Relaxed structures from a DFT study of these cases:
- a Ga dangling bond (backed by two As and one O) with added H near the interface of Al2O3 on Ga-terminated GaAs(001)
- a Ga dangling bond (backed by two As and one O) near the interface of Al2O3 on Ga-terminated GaAs(001)

They can include metastable forms and reference structures, such as a clean host or a free molecule. Learned potentials proposed many of the starting structures, and made any amorphous part.

A periodic cell (Al56As48Ga56H3O95, charge +1), relaxed in r2SCAN:
258
Lattice="11.3358 0 0 0 11.3358 0 -0.0466 0.1965 31.2178" pbc="T T T"
Ga 8.668 8.695 0.156
Ga 2.579 8.818 0.229
Ga 8.163 2.739 0.256
O 1.724 4.081 0.264
Ga 5.794 5.503 0.317
Ga 0.134 11.25 0.306
Ga 5.272 0.468 0.487
Ga 2.866 2.899 0.981
As 9.819 4.288 1.372
As 1.262 7.148 1.464
As 7.07 7.261 1.481
As 4.111 10.05 1.701
As 9.901 10.052 1.735
As 1.342 1.326 1.909
As 6.969 1.452 1.874
As 4.373 4.439 1.949
Ga 8.465 5.732 2.9
Ga 11.227 2.966 2.966
Ga 2.693 5.838 3.015
Ga 11.304 8.529 3.038
Ga 5.622 8.601 2.99
Ga 8.454 0.032 3.186
Ga 5.706 2.961 3.317
Ga 2.792 11.342 3.285
As 1.335 4.342 4.437
As 9.856 7.118 4.433
As 4.163 7.223 4.438
As 9.851 1.562 4.482
As 7.011 9.946 4.533
As 4.211 1.502 4.606
As 7.139 4.427 4.558
As 1.33 9.92 4.574
Ga 11.265 0.11 5.877
Ga 2.743 2.943 5.919
Ga 8.473 2.932 5.949
Ga 11.274 5.744 5.878
Ga 5.582 5.798 5.858
Ga 8.461 8.518 5.904
Ga 5.635 0.069 5.969
Ga 2.807 8.58 5.951
As 1.35 1.491 7.338
As 4.202 4.356 7.306
As 1.382 7.14 7.326
As 7.001 7.137 7.338
As 9.886 10.002 7.295
As 7.055 1.506 7.358
As 9.899 4.322 7.351
As 4.21 9.995 7.377
Ga 8.471 0.062 8.744
Ga 5.596 2.921 8.738
Ga 8.382 5.637 8.723
Ga 2.826 5.779 8.74
Ga 0.053 8.647 8.71
Ga 2.782 0.086 8.76
Ga 11.255 2.875 8.762
Ga 5.633 8.589 8.785
H 8.88 8.155 9.133
As 1.394 4.315 10.097
As 9.724 7.3 10.056
As 4.19 1.509 10.167
As 9.858 1.464 10.201
As 6.992 4.305 10.22
As 4.195 7.193 10.201
As 1.386 10.025 10.232
As 7.029 10.045 10.192
Ga 5.62 0.109 11.593
Ga 8.391 2.832 11.604
Ga 2.764 2.903 11.572
Ga 5.606 5.79 11.618
Ga 11.287 0.098 11.655
Ga 2.811 8.612 11.657
Ga 8.382 8.662 11.69
Ga 0.203 5.54 11.768
As 4.144 4.349 12.948
As 9.851 4.303 12.929
As 1.373 1.542 13.05
As 4.258 10.049 13.049
As 6.986 1.461 13.108
As 1.348 7.186 13.067
As 6.96 7.254 13.065
As 9.88 9.997 13.075
Ga 8.477 5.787 14.26
Ga 2.88 0.171 14.441
Ga 5.483 2.952 14.407
Ga 11.278 2.978 14.459
Ga 2.792 5.694 14.465
Ga 11.281 8.608 14.539
Ga 8.42 11.325 14.517
Ga 5.531 8.621 14.62
As 6.988 4.449 15.57
As 9.862 1.499 15.811
As 9.828 7.047 15.835
As 1.583 9.976 15.782
As 3.988 7.203 15.909
As 4.116 1.651 15.989
As 1.356 4.323 15.959
As 7.078 9.959 16.1
Ga 8.217 2.911 16.894
Ga 0.222 0.199 16.978
Ga 5.613 5.821 17.044
Ga 5.81 0.41 17.235
Ga 0.164 5.987 17.333
Ga 8.197 8.023 17.36
Ga 2.381 2.721 17.616
Ga 2.628 8.602 17.719
O 6.992 1.792 17.877
O 6.655 7.157 17.948
O 0.888 7.695 17.9
H 5.026 4.742 18.016
O 1.288 1.241 18.186
O 8.701 3.717 18.449
O 11.162 10.414 18.423
O 4.31 8.407 18.632
O 4.776 11.253 18.692
Al 11.088 8.71 18.82
O 11.252 5.091 18.923
O 9.416 8.007 18.863
O 2.829 3.893 18.993
O 2.317 9.985 19.218
Al 7.535 2.436 19.502
Al 5.808 7.622 19.544
Al 1.111 11.295 19.566
Al 10.025 3.88 19.676
Al 4.032 9.76 19.792
Al 5.198 0.803 20.12
O 6.382 3.784 20.074
Al 4.381 4.055 20.09
Al 1.379 4.761 20.133
O 4.903 6.057 20.206
O 6.913 0.767 20.311
O 9.132 2.309 20.295
O 0.34 3.174 20.341
O 1.874 6.613 20.278
O 7.331 6.91 20.399
O 6.07 9.319 20.413
Al 8.87 7.688 20.591
O -0.026 8.607 20.591
O 4.343 2.244 20.704
Al 7.234 5.198 20.807
O 10.892 11.285 20.768
O 9.045 4.916 20.858
O 1.853 0.889 20.999
Al 3.457 6.701 21.041
O 8.729 9.369 21.114
O 3.843 8.448 21.154
Al 7.325 10.507 21.197
O 4.274 11.024 21.187
O 3.065 4.66 21.27
Al 9.735 1.133 21.35
Al 0.567 7.081 21.414
Al 10.394 9.81 21.598
Al 0.895 2.216 21.666
O 0.308 5.295 21.653
Al 3.377 1.196 21.838
O 9.885 7.136 22.05
O 8.564 0.247 22.219
Al 5.014 9.28 22.259
Al 9.991 5.261 22.397
O 6.756 5.207 22.521
O 10.766 1.852 22.616
O 2.17 2.736 22.814
O 6.465 10.332 22.834
O 3.54 6.557 22.91
Al 2.973 4.486 23.031
O 1.047 7.685 23.022
O 6.036 7.873 23.026
O 6.672 2.108 23.256
O 9.02 3.853 23.31
Al 5.387 6.187 23.323
O 10.749 9.694 23.327
O 3.985 0.846 23.467
Al 7.229 3.793 23.504
O 4.625 4.374 23.61
O 3.719 9.403 23.607
Al 7.657 0.346 23.753
Al 10.645 7.619 23.834
Al 2.642 7.918 23.803
Al 9.841 2.457 24.004
O 10.636 5.822 24.028
Al 7.141 8.853 24.085
O 1.488 0.689 24.282
Al 5.337 1.617 24.276
Al 0.376 10.67 24.478
Al 3.076 10.892 24.468
Al 1.54 2.569 24.617
O 2.025 4.44 24.559
O 8.244 10.187 24.56
O 8.771 7.806 24.679
O 8.759 1.393 24.838
O 11.159 3.082 24.961
O 1.757 9.687 25.024
O 5.292 6.284 25.076
O 6.42 0.495 25.21
O 6.811 4.209 25.152
Al 5 4.453 25.402
Al 10.87 4.801 25.402
O 4.678 2.647 25.516
O 2.321 7.18 25.476
Al 9.475 9.385 25.508
O 11.013 8.169 25.577
O 6.111 8.952 25.617
O 10.601 10.78 25.828
O 3.984 11.39 25.948
Al 2.244 5.458 26.02
Al 1.329 8.459 26.241
O 9.389 5.125 26.331
Al 5.85 7.331 26.34
Al 7.79 1.152 26.419
O 2.031 2.304 26.379
Al 5.648 10.519 26.371
Al 8.961 7.092 26.502
Al 3.706 1.729 26.608
Al 7.6 4.567 26.705
O 3.753 4.86 26.651
O 0.625 5.23 26.742
O 7.336 6.499 26.813
O 7.927 2.782 27.041
O 8.867 8.906 27.098
O 4.61 7.225 27.585
Al 10.541 11.089 27.557
O 6.679 11.491 27.614
O 9.074 0.682 27.807
Al 0.867 2.297 27.777
O 6.055 4.522 27.801
O 2.091 9.009 27.762
O 4.835 9.83 27.851
O 0.705 0.552 28.023
O 10.679 3.158 27.992
O 9.948 6.912 27.995
Al 10.407 5.17 28.099
O 4.356 1.678 28.222
Al 4.516 5.53 28.263
Al 9.018 2.654 28.43
Al 3.751 8.531 28.394
O 11.01 9.695 28.507
O 8.64 4.51 28.76
Al 9.658 8.543 28.759
Al 4.84 11.311 28.768
Al 1.429 10.35 28.914
O 1.861 2.83 29.131
O 3.059 5.359 29.146
Al 7.698 11.452 29.215
Al 6.962 4.86 29.289
O 3.03 11.285 29.295
Al 3.143 1.713 29.536
O 0.111 5.345 29.581
O 5.704 6.046 29.728
O 8.428 9.838 29.713
Al 1.72 4.567 29.803
O 8.29 1.845 29.88
O 3.527 8.466 30.076
O 6.016 11.446 30.087
H 10.774 0.958 30.398
O 9.788 7.721 30.468
O 1.177 10.137 30.702
O 6.901 4.219 30.925
O 3.945 1.967 31.061
Ga 10.86 6.259 31.128

A periodic cell (Al56As48Ga56H3O95, charge +1), relaxed in r2SCAN:
258
Lattice="11.3358 0 0 0 11.3358 0 -0.0466 0.1965 31.2178" pbc="T T T"
Ga 8.659 8.701 0.154
Ga 2.569 8.82 0.229
Ga 8.159 2.747 0.255
O 1.718 4.087 0.262
Ga 5.787 5.509 0.315
Ga 0.127 11.256 0.305
Ga 5.267 0.471 0.486
Ga 2.858 2.905 0.98
As 9.812 4.298 1.377
As 1.251 7.153 1.468
As 7.056 7.272 1.479
As 4.1 10.056 1.697
As 9.887 10.064 1.732
As 1.331 1.334 1.909
As 6.962 1.461 1.87
As 4.363 4.448 1.947
Ga 8.456 5.751 2.898
Ga 11.218 2.973 2.973
Ga 2.685 5.845 3.021
Ga 11.283 8.536 3.035
Ga 5.601 8.607 2.991
Ga 8.447 0.05 3.187
Ga 5.697 2.968 3.311
Ga 2.784 11.348 3.279
As 1.322 4.354 4.443
As 9.837 7.134 4.444
As 9.848 1.57 4.497
As 7.134 4.435 4.543
As 4.155 7.225 4.453
As 6.992 9.963 4.52
As 4.197 1.513 4.599
As 1.32 9.923 4.559
Ga 11.271 0.103 5.878
Ga 2.733 2.95 5.919
Ga 8.482 2.975 5.947
Ga 5.587 5.79 5.86
Ga 11.261 5.756 5.888
Ga 8.428 8.548 5.904
Ga 5.619 0.081 5.958
Ga 2.762 8.569 5.951
As 1.332 1.508 7.34
As 7.026 1.557 7.33
As 4.181 4.373 7.307
As 6.977 7.162 7.34
As 4.158 10.019 7.35
As 9.857 10.027 7.295
As 9.873 4.37 7.375
As 1.329 7.164 7.352
Ga 8.501 0.187 8.691
Ga 5.609 2.974 8.737
Ga 2.768 5.762 8.741
Ga 5.503 8.551 8.733
Ga 2.732 0.073 8.762
Ga 11.267 2.926 8.762
Ga 8.422 5.768 8.773
Ga 11.254 8.61 8.76
H 8.026 9.038 9.192
As 4.186 1.516 10.134
As 1.377 4.326 10.139
As 7.143 9.914 10.057
As 9.874 1.502 10.21
As 7.014 4.348 10.206
As 4.15 7.17 10.211
As 9.858 7.17 10.201
As 1.343 10.002 10.218
Ga 11.316 5.747 11.544
Ga 2.747 2.922 11.573
Ga 8.42 2.893 11.602
Ga 5.606 5.787 11.616
Ga 11.29 0.097 11.651
Ga 2.739 8.572 11.656
Ga 8.483 8.556 11.703
Ga 5.422 0.297 11.811
As 4.152 4.342 12.949
As 9.906 4.312 12.923
As 1.384 1.531 13.047
As 7.046 1.48 13.12
As 1.326 7.116 13.056
As 6.973 7.236 13.069
As 4.239 9.978 13.056
As 9.898 9.986 13.077
Ga 8.501 5.752 14.25
Ga 2.878 0.168 14.45
Ga 5.485 2.964 14.421
Ga 11.283 2.982 14.444
Ga 2.782 5.695 14.452
Ga -0.018 8.577 14.517
Ga 8.447 11.292 14.536
Ga 5.562 8.588 14.643
As 7.006 4.44 15.579
As 9.881 1.491 15.805
As 9.837 7.038 15.827
As 1.594 9.959 15.784
As 3.995 7.18 15.909
As 4.127 1.643 15.987
As 1.361 4.312 15.959
As 7.089 9.948 16.112
Ga 8.233 2.894 16.895
Ga 0.233 0.189 16.977
Ga 5.62 5.809 17.05
Ga 5.819 0.403 17.238
Ga 0.169 5.979 17.33
Ga 8.213 8 17.362
Ga 2.376 2.723 17.617
Ga 2.642 8.589 17.718
O 7.003 1.783 17.878
O 0.9 7.686 17.899
H 5.037 4.726 18.021
O 6.664 7.147 17.95
O 1.295 1.233 18.186
O 8.71 3.708 18.449
O 11.172 10.405 18.421
O 4.321 8.402 18.634
O 4.782 11.249 18.692
Al 11.101 8.701 18.82
O 11.258 5.088 18.924
O 9.428 7.996 18.866
O 2.834 3.888 18.996
O 2.325 9.979 19.218
Al 7.542 2.431 19.504
Al 5.816 7.618 19.545
Al 1.119 11.288 19.566
Al 10.032 3.877 19.678
Al 4.038 9.755 19.793
Al 5.204 0.799 20.12
O 6.389 3.78 20.075
Al 4.386 4.051 20.091
Al 1.385 4.758 20.134
O 4.909 6.054 20.206
O 6.918 0.764 20.312
O 9.136 2.307 20.299
O 0.346 3.17 20.342
O 1.88 6.609 20.28
O 7.337 6.908 20.401
O 6.076 9.315 20.413
Al 8.877 7.683 20.592
O -0.017 8.604 20.592
O 4.349 2.24 20.704
Al 7.239 5.195 20.809
O 10.896 11.281 20.766
O 9.05 4.914 20.858
O 1.858 0.884 21.001
Al 3.464 6.697 21.042
O 8.736 9.365 21.111
O 3.849 8.445 21.156
Al 7.331 10.502 21.198
O 4.28 11.02 21.187
O 3.072 4.658 21.271
Al 9.74 1.129 21.352
Al 0.574 7.078 21.415
Al 10.401 9.806 21.596
Al 0.9 2.211 21.668
O 0.313 5.292 21.654
Al 3.382 1.193 21.837
O 9.891 7.134 22.051
O 8.568 0.243 22.22
Al 5.018 9.277 22.261
Al 9.995 5.258 22.398
O 6.759 5.205 22.522
O 10.77 1.847 22.617
O 2.173 2.735 22.814
O 6.469 10.329 22.834
O 3.543 6.555 22.911
Al 2.977 4.484 23.032
O 1.051 7.683 23.023
O 6.039 7.871 23.028
O 6.674 2.107 23.256
O 9.024 3.851 23.31
Al 5.39 6.184 23.325
O 10.752 9.692 23.326
O 3.988 0.844 23.468
Al 7.232 3.792 23.506
O 4.628 4.372 23.613
O 3.722 9.402 23.608
Al 7.659 0.344 23.753
Al 10.649 7.617 23.835
Al 2.645 7.916 23.804
Al 9.844 2.454 24.004
O 10.638 5.821 24.029
Al 7.143 8.852 24.087
O 1.491 0.688 24.282
Al 5.339 1.617 24.276
Al 0.379 10.669 24.478
Al 3.078 10.891 24.469
Al 1.542 2.569 24.617
O 2.027 4.439 24.558
O 8.247 10.186 24.561
O 8.772 7.805 24.68
O 8.761 1.392 24.839
O 11.16 3.081 24.962
O 1.759 9.687 25.024
O 5.294 6.283 25.078
O 6.422 0.493 25.21
O 6.813 4.209 25.152
Al 5.002 4.452 25.405
Al 10.87 4.8 25.403
O 4.68 2.646 25.517
O 2.323 7.179 25.477
Al 9.477 9.384 25.508
O 11.015 8.169 25.577
O 6.112 8.952 25.618
O 10.603 10.78 25.828
O 3.985 11.39 25.949
Al 2.243 5.457 26.02
Al 1.33 8.46 26.241
O 9.389 5.127 26.332
Al 5.849 7.332 26.342
Al 7.79 1.152 26.419
O 2.031 2.305 26.379
Al 5.648 10.519 26.373
Al 8.959 7.094 26.502
Al 3.706 1.73 26.608
Al 7.601 4.567 26.707
O 3.752 4.859 26.65
O 0.625 5.23 26.743
O 7.336 6.501 26.816
O 7.925 2.783 27.04
O 8.866 8.907 27.098
O 4.606 7.227 27.584
Al 10.539 11.091 27.556
O 6.677 11.493 27.614
O 9.073 0.684 27.807
Al 0.865 2.299 27.777
O 6.053 4.523 27.799
O 2.089 9.012 27.762
O 4.834 9.83 27.854
O 0.703 0.554 28.022
O 10.677 3.161 27.992
O 9.946 6.914 27.996
Al 10.404 5.172 28.099
O 4.354 1.68 28.224
Al 4.512 5.531 28.261
Al 9.016 2.655 28.43
Al 3.747 8.532 28.396
O 11.007 9.697 28.508
O 8.636 4.513 28.758
Al 9.655 8.546 28.76
Al 4.836 11.313 28.769
Al 1.425 10.352 28.914
O 1.858 2.833 29.131
O 3.053 5.363 29.142
Al 7.694 11.456 29.215
Al 6.958 4.865 29.287
O 3.027 11.287 29.295
Al 3.139 1.715 29.536
O 0.106 5.348 29.581
O 5.698 6.049 29.725
O 8.423 9.842 29.711
Al 1.716 4.571 29.801
O 8.286 1.849 29.88
O 3.518 8.467 30.077
O 6.012 11.449 30.087
H 10.77 0.964 30.393
O 9.78 7.725 30.47
O 1.17 10.142 30.702
O 6.897 4.227 30.924
O 3.939 1.971 31.062
Ga 10.855 6.262 31.129

A periodic cell (Al56As48Ga56H3O95, charge +1), relaxed in r2SCAN:
258
Lattice="11.3358 0 0 0 11.3358 0 -0.0466 0.1965 31.2178" pbc="T T T"
Ga 8.656 8.7 0.147
Ga 8.155 2.746 0.25
Ga 2.569 8.821 0.224
O 1.714 4.086 0.257
Ga 5.784 5.508 0.307
Ga 0.124 11.255 0.297
Ga 5.264 0.473 0.483
Ga 2.855 2.904 0.975
As 9.81 4.295 1.369
As 1.252 7.153 1.461
As 7.054 7.272 1.469
As 4.096 10.057 1.695
As 9.884 10.063 1.723
As 1.327 1.333 1.901
As 6.959 1.464 1.868
As 4.36 4.448 1.939
Ga 8.453 5.75 2.885
Ga 11.215 2.971 2.966
Ga 2.684 5.844 3.015
Ga 11.282 8.536 3.024
Ga 5.6 8.606 2.983
Ga 8.444 0.048 3.178
Ga 5.693 2.973 3.308
Ga 2.775 11.349 3.276
As 1.32 4.352 4.435
As 9.842 7.126 4.428
As 4.153 7.228 4.446
As 9.842 1.568 4.489
As 7.127 4.449 4.537
As 6.993 9.958 4.513
As 4.192 1.514 4.591
As 1.305 9.926 4.556
Ga 5.617 0.08 5.945
Ga 11.256 0.105 5.884
Ga 2.729 2.95 5.914
Ga 8.474 2.981 5.928
Ga 5.581 5.801 5.865
Ga 11.261 5.753 5.882
Ga 8.437 8.536 5.882
Ga 2.757 8.574 5.937
As 1.33 1.502 7.334
As 7.028 1.561 7.307
As 4.182 4.372 7.301
As 1.339 7.158 7.342
As 7.008 7.161 7.338
As 4.158 10.013 7.335
As 9.852 9.993 7.295
As 9.878 4.356 7.365
Ga 8.5 0.165 8.651
Ga 5.583 2.947 8.733
Ga 2.777 5.762 8.742
Ga 5.53 8.541 8.702
Ga 11.292 8.625 8.749
Ga 2.753 0.092 8.758
Ga 11.265 2.913 8.764
Ga 8.406 5.724 8.761
As 6.829 10.236 9.93
As 1.375 4.325 10.131
As 9.884 7.14 10.139
As 4.161 1.533 10.155
As 9.859 1.48 10.197
As 7.013 4.312 10.199
As 4.169 7.179 10.201
As 1.373 9.999 10.213
H 7.748 9.416 10.839
Ga -0.006 5.733 11.543
Ga 11.311 0.095 11.623
Ga 5.56 0.16 11.615
Ga 2.74 2.924 11.565
Ga 8.41 2.858 11.619
Ga 5.604 5.759 11.586
Ga 2.774 8.583 11.676
Ga 8.74 8.289 11.919
As 4.153 4.335 12.945
As 9.904 4.301 12.912
As 1.382 1.528 13.045
As 1.336 7.115 13.049
As 4.259 10.023 13.036
As 7.004 1.451 13.095
As 6.953 7.202 13.081
As 9.941 10 13.108
Ga 8.5 5.713 14.271
Ga 2.895 0.16 14.432
Ga 5.492 2.936 14.399
Ga 11.284 2.975 14.44
Ga 2.789 5.688 14.447
Ga 0.021 8.57 14.546
Ga 8.416 11.303 14.52
Ga 5.538 8.622 14.632
As 6.988 4.421 15.585
As 9.876 1.481 15.793
As 9.839 7.031 15.824
As 1.612 9.973 15.795
As 3.997 7.182 15.898
As 4.123 1.642 15.983
As 1.364 4.308 15.953
As 7.087 9.945 16.107
Ga 8.233 2.882 16.892
Ga 0.228 0.187 16.976
Ga 5.617 5.811 17.045
Ga 5.813 0.402 17.233
Ga 0.173 5.974 17.327
Ga 8.212 7.997 17.357
Ga 2.378 2.717 17.612
Ga 2.641 8.591 17.716
O 7.001 1.775 17.878
O 6.663 7.147 17.946
O 0.9 7.684 17.895
H 5.027 4.734 18.018
O 1.29 1.233 18.185
O 8.713 3.699 18.443
O 11.168 10.402 18.42
O 4.318 8.401 18.63
O 4.78 11.245 18.69
Al 11.1 8.698 18.816
O 11.258 5.084 18.92
O 9.428 7.993 18.86
O 2.832 3.885 18.993
O 2.322 9.978 19.219
Al 7.541 2.428 19.502
Al 5.815 7.616 19.542
Al 1.116 11.287 19.564
Al 10.031 3.873 19.674
Al 4.036 9.753 19.791
Al 5.204 0.796 20.117
O 6.389 3.777 20.07
Al 4.385 4.048 20.086
Al 1.385 4.754 20.13
O 4.91 6.053 20.203
O 6.918 0.76 20.311
O 9.134 2.306 20.3
O 0.344 3.167 20.34
O 1.879 6.606 20.276
O 7.336 6.906 20.396
O 6.074 9.313 20.41
Al 8.877 7.681 20.587
O -0.019 8.6 20.588
O 4.349 2.238 20.7
Al 7.237 5.193 20.804
O 10.896 11.28 20.765
O 9.049 4.913 20.852
O 1.857 0.882 20.998
Al 3.463 6.695 21.038
O 8.735 9.363 21.106
O 3.847 8.443 21.153
Al 7.33 10.499 21.194
O 4.279 11.018 21.185
O 3.073 4.656 21.268
Al 9.739 1.127 21.35
Al 0.573 7.075 21.412
Al 10.399 9.803 21.593
Al 0.899 2.209 21.665
O 0.313 5.29 21.65
Al 3.382 1.19 21.834
O 9.889 7.132 22.047
O 8.568 0.239 22.218
Al 5.016 9.276 22.257
Al 9.994 5.257 22.393
O 6.758 5.203 22.517
O 10.77 1.845 22.615
O 2.172 2.734 22.812
O 6.468 10.327 22.831
O 3.542 6.552 22.908
Al 2.976 4.482 23.028
O 1.05 7.681 23.019
O 6.038 7.869 23.025
O 6.674 2.105 23.252
O 9.023 3.85 23.305
Al 5.389 6.182 23.321
O 10.751 9.69 23.323
O 3.987 0.843 23.464
Al 7.231 3.79 23.501
O 4.627 4.37 23.609
O 3.721 9.4 23.605
Al 7.658 0.343 23.75
Al 10.648 7.616 23.83
Al 2.645 7.914 23.8
Al 9.843 2.453 24.001
O 10.637 5.82 24.025
Al 7.141 8.851 24.083
O 1.49 0.687 24.278
Al 5.338 1.616 24.272
Al 0.377 10.668 24.473
Al 3.077 10.89 24.465
Al 1.54 2.568 24.613
O 2.026 4.438 24.554
O 8.245 10.185 24.558
O 8.771 7.804 24.676
O 8.759 1.391 24.835
O 11.159 3.08 24.959
O 1.757 9.686 25.021
O 6.813 4.208 25.147
O 5.293 6.281 25.074
O 6.421 0.492 25.206
Al 5.001 4.45 25.401
Al 10.869 4.799 25.399
O 4.68 2.644 25.514
O 2.322 7.178 25.472
Al 9.476 9.383 25.503
O 11.014 8.168 25.573
O 6.11 8.951 25.614
O 10.602 10.779 25.823
O 3.984 11.389 25.945
Al 2.242 5.456 26.015
Al 1.329 8.458 26.236
O 9.388 5.125 26.328
Al 5.848 7.331 26.337
Al 7.789 1.151 26.415
O 2.03 2.304 26.375
Al 5.647 10.517 26.369
Al 8.959 7.093 26.497
Al 3.706 1.728 26.604
O 3.751 4.858 26.646
Al 7.6 4.567 26.701
O 0.624 5.229 26.738
O 7.335 6.499 26.811
O 7.924 2.782 27.036
O 8.865 8.906 27.093
O 4.605 7.226 27.579
Al 10.538 11.09 27.551
O 6.675 11.493 27.611
O 9.072 0.684 27.802
Al 0.864 2.299 27.772
O 6.052 4.522 27.794
O 2.088 9.01 27.758
O 4.834 9.829 27.85
O 0.702 0.553 28.017
O 10.676 3.16 27.988
O 9.945 6.913 27.991
Al 10.403 5.171 28.094
O 4.353 1.679 28.219
Al 4.511 5.53 28.256
Al 9.015 2.654 28.426
Al 3.747 8.531 28.391
O 11.006 9.697 28.503
O 8.636 4.512 28.754
Al 9.654 8.545 28.754
Al 4.836 11.312 28.765
Al 1.424 10.352 28.908
O 1.857 2.833 29.126
O 3.055 5.361 29.142
Al 7.693 11.456 29.211
Al 6.958 4.865 29.281
O 3.026 11.286 29.29
Al 3.138 1.715 29.531
O 0.106 5.348 29.576
O 5.699 6.05 29.718
O 8.422 9.841 29.704
Al 1.715 4.57 29.796
O 8.285 1.848 29.876
O 3.519 8.467 30.073
O 6.01 11.449 30.085
H 10.767 0.961 30.385
O 9.779 7.725 30.464
O 1.169 10.141 30.696
O 6.894 4.225 30.918
O 3.937 1.971 31.058
Ga 10.854 6.261 31.123
